Relaxed structures: Fm-3m Rb2O(100) on Fd-3m Si(111)

3 cells of Rb2O(100) on 5 of Si(111), with [001] along [1-21]; the film is strained by −0.8% and −4.5% in the plane and +0.9% along its normal. The learned potential PET-MAD placed the film on the substrate, for up to three pairs of terminations. DFT then relaxed up to 6 Å on each side of the interface, with the rest of the substrate held and the rest of the film rigid, and the same atoms of each slab alone.

The interface (5 H, 18 O, 36 Rb and 80 Si atoms), relaxed in r2SCAN+rVV10:
139
Lattice="0 6.6516 0 -9.6007 -3.3258 0 0 0 60.48" pbc="T T F"
H -9.589 -3.32 6.641
H -7.669 0.006 6.641
H -3.829 0.006 6.641
H -5.749 3.332 6.641
H -1.909 3.332 6.641
Si -9.592 -3.322 8.134
Si -7.672 0.004 8.134
Si -3.832 0.004 8.134
Si -5.752 3.33 8.134
Si -1.911 3.33 8.134
Si -7.673 -2.215 8.891
Si -9.593 1.111 8.891
Si -5.753 1.111 8.891
Si -1.913 1.111 8.891
Si -3.833 4.437 8.891
Si -7.671 -2.214 11.24
Si -9.591 1.112 11.24
Si -5.751 1.112 11.24
Si -1.911 1.112 11.24
Si -3.831 4.438 11.24
Si -9.591 -1.106 12.019
Si -5.751 -1.106 12.019
Si -7.671 2.22 12.019
Si -3.831 2.22 12.019
Si -1.911 5.546 12.019
Si -5.76 -1.109 14.366
Si -7.681 2.217 14.366
Si -3.84 2.217 14.366
Si 0 2.217 14.366
Si -1.92 5.543 14.366
Si -7.681 0 15.15
Si -3.84 0 15.15
Si 0 0 15.15
Si -5.76 3.326 15.15
Si -1.92 3.326 15.15
Si -7.681 0 17.502
Si -3.84 0 17.502
Si 0 0 17.502
Si -5.76 3.326 17.502
Si -1.92 3.326 17.502
Si -7.681 -2.217 18.285
Si -5.76 1.109 18.285
Si -1.92 1.109 18.285
Si -3.84 4.434 18.285
Si 0 4.434 18.285
Si -7.681 -2.217 20.637
Si -5.76 1.109 20.637
Si -1.92 1.109 20.637
Si -3.84 4.434 20.637
Si 0 4.434 20.637
Si -5.76 -1.109 21.421
Si -7.681 2.217 21.421
Si -3.84 2.217 21.421
Si 0 2.217 21.421
Si -1.92 5.543 21.421
Si -5.76 -1.109 23.773
Si -7.681 2.217 23.773
Si -3.84 2.217 23.773
Si 0 2.217 23.773
Si -1.92 5.543 23.773
Si -7.681 0 24.557
Si -3.84 0 24.557
Si 0 0 24.557
Si -5.76 3.326 24.557
Si -1.92 3.326 24.557
Si -9.6 -3.323 26.906
Si -7.669 -0.005 26.911
Si -3.856 -0.003 26.918
Si -5.76 3.328 26.923
Si -1.936 3.325 26.915
Si -9.599 1.105 27.648
Si -7.683 -2.224 27.7
Si -5.772 1.12 27.72
Si -1.928 1.093 27.673
Si -3.836 4.446 27.734
Si -1.967 1.199 30.041
Si -0.03 4.321 30.049
Si -7.712 -2.113 30.078
Si -5.703 1.068 30.11
Si -3.979 4.371 30.136
Si -7.686 2.242 30.343
Si -1.996 5.548 30.275
Si -5.813 -1.091 31.026
Si -3.851 2.191 31.028
Si -0.057 2.163 30.996
Rb -8.161 0.209 33.821
Rb -1.98 0.426 33.77
Rb -5.202 3.633 33.906
O -6.795 1.936 35.592
O -0.362 1.932 35.557
O -3.586 5.283 35.588
Rb -1.988 3.597 36.829
Rb -5.193 0.274 36.902
Rb -8.398 3.586 36.879
Rb -8.404 0.265 37.207
Rb -1.988 0.27 37.195
Rb -5.192 3.598 37.232
O -6.808 -1.407 38.841
O -3.607 1.921 38.833
O -0.411 5.242 38.833
Rb -8.41 0.255 40.471
Rb -5.21 0.255 40.471
Rb -2.01 0.255 40.471
Rb -8.41 3.58 40.471
Rb -5.21 3.58 40.471
Rb -2.01 3.58 40.471
O -6.81 1.918 42.161
O -0.41 1.917 42.161
O -3.61 5.243 42.161
Rb -8.41 0.255 43.852
Rb -5.21 0.255 43.852
Rb -2.01 0.255 43.852
Rb -8.41 3.58 43.852
Rb -5.21 3.58 43.852
Rb -2.01 3.58 43.852
O -6.81 -1.408 45.543
O -3.61 1.918 45.543
O -0.41 5.243 45.543
Rb -8.41 0.255 47.233
Rb -5.21 0.255 47.233
Rb -2.01 0.255 47.233
Rb -8.41 3.58 47.233
Rb -5.21 3.58 47.233
Rb -2.01 3.58 47.233
O -6.814 1.92 48.894
O -0.413 1.92 48.894
O -3.614 5.245 48.894
Rb -5.214 0.258 50.44
Rb -8.414 3.584 50.44
Rb -2.014 3.584 50.44
Rb -8.418 0.255 50.885
Rb -2.017 0.255 50.885
Rb -5.218 3.581 50.885
O -6.818 -1.407 52.298
O -3.617 1.919 52.298
O -0.417 5.245 52.298
Rb -5.21 0.262 53.786
Rb -8.41 3.588 53.786
Rb -2.01 3.588 53.786

The strained slab of Fm-3m Rb2O(100) alone (18 O and 36 Rb atoms), relaxed in r2SCAN+rVV10:
54
Lattice="0 6.6516 0 -9.6007 -3.3258 0 0 0 33.6" pbc="T T F"
Rb -8.416 0.234 6.895
Rb -2.017 0.235 6.895
Rb -5.216 3.559 6.895
O -6.819 1.897 8.333
O -0.419 1.897 8.333
O -3.619 5.223 8.333
Rb -5.221 0.233 9.763
Rb -8.421 3.559 9.763
Rb -2.021 3.559 9.763
Rb -8.421 0.233 10.207
Rb -2.02 0.232 10.207
Rb -5.221 3.559 10.207
O -6.82 -1.43 11.736
O -3.62 1.896 11.735
O -0.419 5.221 11.736
Rb -8.419 0.232 13.423
Rb -5.219 0.232 13.423
Rb -2.019 0.232 13.423
Rb -8.419 3.558 13.423
Rb -5.219 3.558 13.423
Rb -2.019 3.558 13.423
O -6.819 1.895 15.114
O -0.419 1.895 15.114
O -3.619 5.221 15.114
Rb -8.419 0.232 16.804
Rb -5.219 0.232 16.804
Rb -2.019 0.232 16.804
Rb -8.419 3.558 16.804
Rb -5.219 3.558 16.804
Rb -2.019 3.558 16.804
O -6.819 -1.431 18.495
O -3.619 1.895 18.495
O -0.419 5.221 18.495
Rb -8.419 0.232 20.186
Rb -5.219 0.232 20.186
Rb -2.019 0.232 20.186
Rb -8.419 3.558 20.186
Rb -5.219 3.558 20.186
Rb -2.019 3.558 20.186
O -6.823 1.897 21.846
O -0.422 1.897 21.846
O -3.623 5.223 21.846
Rb -5.223 0.236 23.392
Rb -8.423 3.561 23.392
Rb -2.023 3.561 23.392
Rb -8.427 0.232 23.837
Rb -2.026 0.232 23.837
Rb -5.227 3.558 23.837
O -6.827 -1.43 25.25
O -3.626 1.896 25.25
O -0.426 5.222 25.25
Rb -5.219 0.239 26.739
Rb -8.419 3.565 26.739
Rb -2.019 3.565 26.739
